Relaxed surfaces of SbSeSc4Br4 (P2/m)

Miller indices refer to the conventional cell with roughly a = 6.8 Å, b = 3.9 Å, c = 9.9 Å, beta = 90.2°. A slab's termination, or an adsorbate's site, needn't be the most stable one. Unless it was free, the lattice is the bulk crystal's, which may come from another functional.

A (001) slab (8 Br, 2 Sb, 8 Sc and 2 Se atoms), relaxed in r2SCAN:
20
Lattice="3.9189 0 0 0 6.821 0 0 0 31.3338" pbc="T T F"
Br 0 2.297 7.445
Br 1.959 5.65 7.565
Sc 1.959 1.244 9.118
Sc 0 4.455 9.197
Sb 0 0.001 10.723
Se 1.959 3.411 10.721
Sc 0 2.369 12.246
Sc 1.959 5.579 12.325
Br 1.959 1.171 13.883
Br 0 4.529 13.992
Br 0 2.28 17.341
Br 1.959 5.638 17.451
Sc 1.959 1.23 19.009
Sc 0 4.44 19.088
Se 1.959 3.398 20.613
Sb 0 6.809 20.611
Sc 0 2.354 22.136
Sc 1.959 5.566 22.216
Br 1.959 1.159 23.768
Br 0 4.513 23.889
